Relaxed structures from a DFT study of interstitial Ni at the P core of the 30° Shockley partial in GaP (F-43m)

They can include metastable forms and reference structures, such as a clean host or a free molecule. Learned potentials proposed many of the starting structures, and made any amorphous part.

The defect in the dipole's cell (Ga288NiP288, charge -1, net moment 1 μB), relaxed in r2SCAN:
577
Lattice="20.6184 -18.908 0.9328 19.5518 18.908 -0.8187 0 0 15.4207" pbc="T T T"
P 12.016 9.042 -0.353
Ga 27.628 9.86 -0.266
P 16.531 5.894 -0.183
Ga 25.443 6.684 -0.195
P 18.742 9.034 -0.159
P 25.418 9.044 -0.195
Ga 14.259 9.82 -0.229
P 14.286 12.187 -0.201
Ga 23.287 3.534 -0.096
P 23.226 5.894 -0.146
Ga 18.762 6.673 -0.148
Ga 20.97 9.82 -0.149
P 20.979 12.181 -0.112
Ga 16.528 12.968 -0.126
Ga 23.203 12.972 -0.134
P 23.241 15.333 -0.06
P 16.592 15.329 -0.041
Ga 18.834 16.13 -0.013
Ga 14.555 0.393 0.056
Ga 25.829 -2.747 0.224
P 12.344 -0.339 0.212
Ga 12.472 -2.709 0.288
P 30.427 -3.45 0.384
Ga 10.295 -5.928 0.493
Ga 30.409 -5.838 0.475
P 10.283 -3.574 0.531
P 8.072 -6.701 0.589
Ga 5.908 -2.771 0.711
Ga 32.694 -2.703 0.825
Ga 9.706 -0.241 0.759
P 6.041 -0.402 0.851
Ga 3.849 0.407 0.931
P 39.634 -0.409 1.063
Ga 37.433 0.395 1.12
P 32.866 -0.357 1.23
P 4.064 2.768 1.153
Ga 6.328 3.543 1.217
P 6.387 5.908 1.309
Ga 33.163 3.604 1.442
P 33.2 5.953 1.478
Ga 8.646 6.655 1.483
Ga 10.894 9.855 1.55
P 10.925 2.584 1.57
P 30.951 2.888 1.608
P 13.142 5.852 1.645
Ga 28.759 6.738 1.612
P 28.744 9.084 1.636
Ga 13.145 3.462 1.702
P 26.56 5.906 1.723
Ga 15.379 6.654 1.729
P 15.379 9.024 1.71
Ga 24.302 9.818 1.742
P 17.721 2.743 1.828
P 24.407 2.748 1.835
Ga 19.942 3.527 1.842
Ga 26.615 3.543 1.774
P 19.884 5.887 1.787
Ga 22.107 6.672 1.781
P 22.081 9.031 1.775
Ga 17.615 9.812 1.766
P 17.636 12.176 1.803
P 24.298 12.175 1.78
Ga 19.867 12.968 1.824
P 28.888 -0.391 1.879
Ga 24.536 0.389 1.931
P 19.921 15.33 1.906
Ga 22.151 16.135 1.892
P 15.651 -0.404 2.007
P 22.326 -0.404 1.964
Ga 17.855 0.386 1.971
P 18.008 -16.144 2.122
Ga 20.232 -15.346 2.09
P 20.236 -3.545 2.1
Ga 15.77 -2.758 2.123
Ga 22.458 -2.76 2.103
Ni 11.341 0.418 2.125
P 20.296 -12.985 2.164
Ga 15.864 -12.181 2.222
Ga 22.528 -12.198 2.172
P 15.869 -9.826 2.245
P 22.551 -9.835 2.199
Ga 24.788 -9.054 2.24
Ga 18.09 -9.043 2.202
P 18.069 -6.686 2.184
P 24.78 -6.691 2.214
Ga 20.292 -5.902 2.167
P 13.564 -3.55 2.209
P 26.975 -3.537 2.193
Ga 29.206 -2.71 2.234
Ga 30.939 0.63 2.239
Ga 13.614 -5.903 2.258
Ga 27.016 -5.899 2.282
P 29.28 -9.868 2.38
Ga 11.418 -9.057 2.366
P 11.404 -6.707 2.397
P 31.533 -6.67 2.437
Ga 6.961 -5.943 2.541
Ga 9.17 -2.812 2.538
Ga 33.785 -5.914 2.648
P 6.966 -3.594 2.615
P 33.838 -3.551 2.734
Ga 36.103 -2.78 2.827
Ga 7.144 0.39 2.836
P 2.745 -0.403 2.852
Ga 0.543 0.401 2.907
P 9.285 -0.491 2.987
P 36.333 -0.42 3.029
Ga 34.141 0.361 3.127
P 7.447 2.734 3.153
P 34.246 2.752 3.326
Ga 9.762 3.397 3.419
P 9.766 5.811 3.437
Ga 32.096 6.727 3.423
Ga 29.885 3.699 3.547
P 29.857 6.023 3.54
Ga 12 6.644 3.542
P 12.011 9.031 3.501
Ga 14.252 9.818 3.625
Ga 27.631 9.832 3.587
P 14.338 2.708 3.671
P 27.727 2.758 3.694
Ga 16.563 3.513 3.731
P 16.521 5.877 3.67
P 23.228 5.889 3.706
Ga 18.752 6.664 3.706
Ga 25.445 6.681 3.657
P 18.736 9.026 3.695
P 25.416 9.037 3.658
Ga 20.964 9.813 3.705
P 14.276 12.188 3.656
P 20.973 12.175 3.742
Ga 16.518 12.966 3.732
Ga 23.197 12.966 3.722
Ga 27.802 0.375 3.822
P 21.074 2.742 3.777
Ga 23.287 3.53 3.756
P 16.574 15.329 3.823
P 23.232 15.328 3.801
Ga 18.813 16.13 3.845
P 19.005 -0.403 3.895
P 25.608 -0.405 3.897
Ga 14.494 0.348 3.927
Ga 21.209 0.385 3.88
P 21.329 -16.139 4.011
Ga 23.569 -15.344 4.021
P 16.903 -3.55 4.047
Ga 19.114 -2.759 4.017
P 12.3 -0.457 3.965
Ga 16.901 -15.35 4.066
P 16.961 -12.985 4.133
P 23.641 -12.981 4.101
Ga 19.184 -12.196 4.099
P 19.201 -9.835 4.126
Ga 21.428 -9.05 4.123
P 21.414 -6.69 4.103
Ga 16.955 -5.905 4.113
Ga 23.645 -5.909 4.126
P 23.591 -3.55 4.053
Ga 25.819 -2.756 4.086
Ga 25.886 -12.202 4.162
P 25.916 -9.833 4.181
Ga 14.759 -9.048 4.183
P 14.74 -6.696 4.17
P 28.172 -6.67 4.235
P 30.44 -3.447 4.234
Ga 12.48 -2.774 4.165
P 12.545 -9.839 4.265
Ga 28.162 -9.05 4.282
Ga 30.413 -5.836 4.327
P 8.071 -6.729 4.444
Ga 10.294 -5.963 4.359
P 10.29 -3.621 4.411
Ga 5.9 -2.782 4.576
Ga 32.729 -2.735 4.667
P 6.023 -0.415 4.738
Ga 31.006 0.626 4.72
Ga 3.84 0.408 4.808
P 39.58 -0.407 4.929
Ga 37.379 0.396 4.999
P 4.061 2.769 5.014
P 33.054 -0.413 5.073
Ga 6.325 3.545 5.071
P 6.383 5.908 5.167
Ga 33.183 3.609 5.276
P 33.207 5.955 5.332
Ga 8.644 6.648 5.326
P 30.986 2.871 5.425
Ga 10.892 9.853 5.401
P 10.933 2.635 5.455
P 13.143 5.856 5.498
Ga 28.754 6.734 5.494
P 28.744 9.075 5.503
Ga 13.177 3.477 5.56
Ga 26.606 3.543 5.61
P 19.884 5.885 5.639
P 26.555 5.904 5.579
Ga 15.383 6.654 5.58
Ga 22.107 6.668 5.633
P 15.378 9.022 5.563
P 22.077 9.026 5.628
Ga 17.614 9.808 5.619
Ga 24.298 9.807 5.596
P 24.29 12.162 5.634
P 29.063 -0.341 5.725
P 17.728 2.741 5.674
P 24.399 2.746 5.69
Ga 19.947 3.527 5.692
P 17.633 12.171 5.655
Ga 19.863 12.963 5.677
Ga 22.132 16.133 5.742
P 15.71 -0.416 5.829
P 22.308 -0.407 5.832
Ga 17.896 0.386 5.81
Ga 24.507 0.387 5.81
P 19.909 15.325 5.756
Ga 20.219 -15.343 5.948
Ga 11.208 0.304 5.936
P 17.992 -16.142 5.982
P 20.29 -12.981 6.02
Ga 22.523 -12.192 6.028
P 18.07 -6.688 6.043
Ga 20.292 -5.905 6.025
P 20.236 -3.547 5.959
P 26.996 -3.519 6.045
Ga 15.798 -2.77 5.977
Ga 22.456 -2.763 5.961
Ga 15.868 -12.18 6.076
P 15.871 -9.826 6.103
P 22.55 -9.829 6.054
Ga 18.091 -9.045 6.059
Ga 24.788 -9.047 6.097
P 24.786 -6.682 6.07
Ga 13.634 -5.942 6.115
Ga 27.025 -5.886 6.136
P 13.607 -3.595 6.06
Ga 29.234 -2.678 6.082
P 29.279 -9.873 6.233
Ga 11.431 -9.106 6.213
P 11.434 -6.773 6.228
P 31.529 -6.671 6.293
Ga 6.954 -5.971 6.389
Ga 9.174 -2.905 6.387
Ga 33.779 -5.914 6.512
P 6.954 -3.626 6.47
P 33.823 -3.549 6.612
Ga 36.083 -2.768 6.693
P 2.699 -0.404 6.695
Ga 0.516 0.406 6.749
Ga 7.072 0.396 6.703
P 36.26 -0.403 6.922
P 9.163 -0.605 7.036
Ga 34.052 0.422 7.047
P 7.454 2.73 7.007
P 34.23 2.788 7.195
Ga 9.764 3.44 7.301
P 9.764 5.832 7.294
Ga 32.094 6.711 7.286
Ga 29.891 3.591 7.384
P 29.873 5.947 7.389
Ga 12.007 6.653 7.396
P 12.013 9.036 7.355
Ga 27.624 9.83 7.441
P 14.372 2.73 7.527
P 27.708 2.772 7.541
P 16.531 5.889 7.523
Ga 25.441 6.673 7.514
P 25.413 9.029 7.513
Ga 14.256 9.816 7.479
P 14.282 12.184 7.508
Ga 27.878 0.419 7.617
P 21.074 2.742 7.634
Ga 16.595 3.53 7.582
Ga 23.288 3.53 7.613
P 23.224 5.888 7.563
Ga 18.762 6.67 7.56
P 18.738 9.03 7.551
Ga 20.965 9.813 7.56
P 20.968 12.173 7.597
Ga 16.523 12.965 7.584
Ga 23.19 12.96 7.573
P 23.211 15.319 7.648
P 25.666 -0.393 7.726
Ga 14.632 0.383 7.738
Ga 21.199 0.384 7.748
P 16.581 15.326 7.67
Ga 18.818 16.129 7.7
P 12.476 -0.457 7.8
P 18.997 -0.404 7.763
P 21.323 -16.137 7.865
Ga 16.897 -15.343 7.929
Ga 23.563 -15.337 7.874
P 16.908 -3.555 7.913
P 23.598 -3.543 7.907
Ga 19.117 -2.761 7.879
Ga 25.828 -2.747 7.934
P 16.958 -12.98 7.993
P 23.637 -12.977 7.955
Ga 19.181 -12.194 7.958
Ga 25.884 -12.204 8.019
P 19.201 -9.832 7.984
P 25.914 -9.835 8.038
Ga 14.757 -9.061 8.046
Ga 21.429 -9.047 7.98
P 14.742 -6.709 8.04
P 21.417 -6.686 7.96
Ga 16.956 -5.911 7.974
Ga 23.648 -5.903 7.981
Ga 12.507 -2.816 7.984
P 12.54 -9.85 8.136
Ga 28.16 -9.053 8.135
P 28.169 -6.672 8.09
P 30.426 -3.45 8.094
Ga 10.324 -6.066 8.174
Ga 30.408 -5.838 8.183
P 10.357 -3.754 8.183
P 8.073 -6.739 8.292
Ga 5.868 -2.791 8.411
Ga 32.693 -2.703 8.535
P 5.897 -0.414 8.554
Ga 3.748 0.425 8.651
P 39.601 -0.41 8.783
Ga 37.41 0.397 8.835
P 32.868 -0.356 8.941
P 4.054 2.774 8.867
Ga 6.333 3.536 8.928
P 6.383 5.902 9.024
Ga 33.162 3.603 9.159
P 33.2 5.952 9.202
Ga 8.642 6.656 9.187
P 9.216 -0.606 9.318
P 10.99 2.696 9.299
P 30.951 2.888 9.322
Ga 28.759 6.73 9.324
P 28.746 9.075 9.349
Ga 10.894 9.856 9.257
Ga 13.221 3.522 9.416
P 13.163 5.887 9.351
P 26.559 5.902 9.435
Ga 15.4 6.673 9.437
P 15.385 9.036 9.42
Ga 24.303 9.814 9.449
P 17.732 2.746 9.534
P 24.406 2.747 9.546
Ga 19.951 3.53 9.549
Ga 26.614 3.54 9.486
P 19.887 5.889 9.495
Ga 22.109 6.672 9.491
P 22.081 9.031 9.483
Ga 17.621 9.817 9.476
P 17.635 12.18 9.513
P 24.298 12.171 9.482
Ga 19.865 12.967 9.534
P 28.888 -0.391 9.591
Ga 11.32 0.372 9.639
Ga 24.538 0.388 9.645
P 19.911 15.328 9.616
Ga 22.136 16.13 9.599
P 15.693 -0.407 9.704
P 22.329 -0.403 9.682
Ga 17.889 0.391 9.68
P 17.998 -16.142 9.835
Ga 20.22 -15.341 9.804
P 20.241 -3.545 9.818
Ga 15.795 -2.765 9.834
Ga 22.462 -2.76 9.817
P 20.29 -12.981 9.877
Ga 15.863 -12.183 9.939
Ga 22.521 -12.192 9.886
P 22.548 -9.831 9.911
Ga 18.09 -9.046 9.918
P 18.072 -6.688 9.903
P 24.778 -6.687 9.926
Ga 20.294 -5.903 9.882
P 13.595 -3.577 9.921
P 26.974 -3.536 9.903
Ga 29.206 -2.71 9.945
P 15.87 -9.828 9.967
Ga 24.785 -9.05 9.952
Ga 13.627 -5.931 9.972
Ga 27.016 -5.898 9.992
Ga 9.2 -2.891 10.023
Ga 30.94 0.629 9.953
P 29.279 -9.868 10.088
Ga 11.427 -9.089 10.086
P 11.422 -6.748 10.11
P 31.532 -6.67 10.146
Ga 6.963 -5.955 10.233
P 6.978 -3.604 10.287
Ga 7.21 0.388 10.349
Ga 33.784 -5.914 10.359
P 33.836 -3.551 10.445
Ga 36.1 -2.78 10.541
P 2.691 -0.407 10.566
Ga 0.505 0.405 10.626
P 36.328 -0.421 10.75
Ga 34.138 0.36 10.844
P 7.508 2.709 10.843
P 34.244 2.75 11.043
P 9.776 5.841 11.146
Ga 32.094 6.735 11.148
Ga 9.799 3.45 11.16
P 12.016 9.045 11.211
Ga 29.885 3.701 11.261
P 29.857 6.026 11.256
Ga 12.016 6.664 11.254
Ga 14.259 9.827 11.336
Ga 27.634 9.84 11.294
P 14.367 2.746 11.387
P 27.727 2.76 11.407
Ga 16.597 3.532 11.442
P 16.534 5.893 11.381
P 23.23 5.893 11.417
Ga 18.764 6.673 11.416
Ga 25.447 6.685 11.368
P 18.744 9.034 11.406
P 25.418 9.043 11.368
Ga 20.971 9.819 11.415
P 14.279 12.195 11.367
P 20.981 12.181 11.45
Ga 16.522 12.97 11.444
Ga 23.205 12.97 11.425
Ga 27.803 0.376 11.534
P 21.075 2.745 11.49
Ga 23.289 3.532 11.468
P 16.577 15.332 11.536
P 23.249 15.333 11.495
P 12.342 -0.427 11.622
P 19.001 -0.4 11.619
P 25.609 -0.404 11.611
Ga 14.545 0.393 11.591
Ga 21.208 0.387 11.599
Ga 18.817 16.131 11.56
P 21.323 -16.137 11.721
Ga 23.564 -15.338 11.731
Ga 19.115 -2.757 11.734
Ga 16.898 -15.35 11.782
P 16.961 -12.986 11.849
P 23.637 -12.977 11.812
Ga 19.182 -12.196 11.814
P 19.201 -9.834 11.841
Ga 21.428 -9.049 11.837
P 21.415 -6.689 11.818
Ga 16.953 -5.903 11.83
Ga 23.645 -5.907 11.84
P 16.903 -3.546 11.769
P 23.592 -3.548 11.767
Ga 12.468 -2.781 11.831
Ga 25.82 -2.755 11.799
Ga 25.883 -12.201 11.873
P 25.915 -9.833 11.891
Ga 14.757 -9.042 11.904
P 14.736 -6.688 11.9
P 28.172 -6.668 11.944
P 30.44 -3.447 11.945
P 12.541 -9.827 12.001
Ga 28.161 -9.047 11.99
Ga 10.284 -5.926 12.019
Ga 30.413 -5.836 12.037
P 10.259 -3.558 12.007
P 8.07 -6.715 12.145
Ga 5.922 -2.78 12.252
P 6.092 -0.407 12.316
Ga 32.728 -2.736 12.379
Ga 3.879 0.406 12.447
Ga 31.006 0.626 12.434
P 39.581 -0.408 12.657
Ga 37.38 0.396 12.721
P 4.079 2.764 12.708
P 33.052 -0.415 12.789
Ga 6.348 3.53 12.764
P 6.393 5.899 12.864
Ga 33.182 3.61 12.99
P 33.208 5.958 13.049
Ga 8.646 6.662 13.039
P 30.986 2.872 13.138
Ga 10.895 9.858 13.114
P 10.977 2.719 13.17
P 13.163 5.895 13.211
Ga 28.755 6.75 13.206
P 28.742 9.097 13.216
Ga 13.215 3.532 13.281
Ga 26.607 3.55 13.322
P 26.557 5.913 13.291
Ga 15.401 6.676 13.293
Ga 22.11 6.673 13.345
P 15.388 9.04 13.274
P 22.082 9.032 13.339
Ga 17.625 9.819 13.331
Ga 24.303 9.817 13.307
P 24.297 12.174 13.342
P 29.064 -0.341 13.436
P 17.728 2.748 13.393
P 24.4 2.75 13.402
Ga 19.949 3.529 13.407
P 19.887 5.889 13.352
P 17.644 12.181 13.366
Ga 19.876 12.971 13.387
Ga 22.164 16.137 13.447
P 15.652 -0.398 13.544
P 22.306 -0.405 13.548
Ga 17.862 0.391 13.523
Ga 24.506 0.39 13.523
P 19.933 15.333 13.465
Ga 11.346 0.409 13.56
P 17.994 -16.143 13.694
Ga 20.221 -15.344 13.661
P 20.292 -12.983 13.733
Ga 22.524 -12.192 13.742
Ga 20.291 -5.902 13.738
P 20.234 -3.545 13.674
Ga 15.773 -2.754 13.682
Ga 22.455 -2.761 13.674
Ga 15.868 -12.177 13.79
P 15.871 -9.823 13.819
P 22.552 -9.83 13.766
Ga 18.091 -9.042 13.773
Ga 24.79 -9.047 13.808
P 18.069 -6.686 13.758
P 24.788 -6.682 13.78
Ga 13.61 -5.896 13.826
Ga 27.027 -5.887 13.847
P 13.562 -3.537 13.774
P 26.997 -3.519 13.756
Ga 29.234 -2.678 13.794
P 29.28 -9.864 13.941
Ga 11.413 -9.038 13.932
P 11.393 -6.679 13.947
P 31.531 -6.668 14.004
Ga 9.179 -2.887 14.013
P 9.19 -0.522 14.01
Ga 6.959 -5.951 14.096
Ga 33.782 -5.912 14.224
P 6.963 -3.602 14.165
P 33.826 -3.547 14.323
Ga 7.066 0.44 14.315
Ga 36.087 -2.768 14.406
P 2.779 -0.401 14.384
Ga 0.571 0.4 14.453
P 36.263 -0.404 14.64
P 7.473 2.751 14.713
Ga 34.054 0.42 14.76
P 34.234 2.785 14.905
P 9.765 5.852 14.999
Ga 32.089 6.732 14.992
Ga 9.792 3.466 15.053
Ga 29.891 3.597 15.094
P 29.873 5.956 15.099
Ga 12.009 6.66 15.116
P 14.365 2.744 15.244
Ga 27.879 0.422 15.327
P 21.072 2.744 15.347
P 27.709 2.776 15.251
Ga 16.588 3.534 15.301
P 25.667 -0.392 15.435
P 18.973 -0.4 15.472
Ga 21.183 0.386 15.457
P 21.339 -16.14 15.569
Ga 16.901 -15.345 15.64
Ga 23.579 -15.347 15.578
P 16.887 -3.543 15.618
P 23.6 -3.543 15.617
Ga 19.101 -2.757 15.586
P 16.962 -12.982 15.703
P 23.645 -12.984 15.662
Ga 19.184 -12.195 15.669
Ga 25.891 -12.209 15.722
P 19.204 -9.833 15.694
P 25.918 -9.839 15.743
Ga 21.431 -9.047 15.691
P 14.725 -6.686 15.744
P 21.419 -6.687 15.67
Ga 16.944 -5.9 15.681
Ga 23.65 -5.903 15.692
P 12.529 -9.821 15.839
Ga 28.162 -9.052 15.847
Ga 14.75 -9.042 15.753
P 28.17 -6.672 15.802
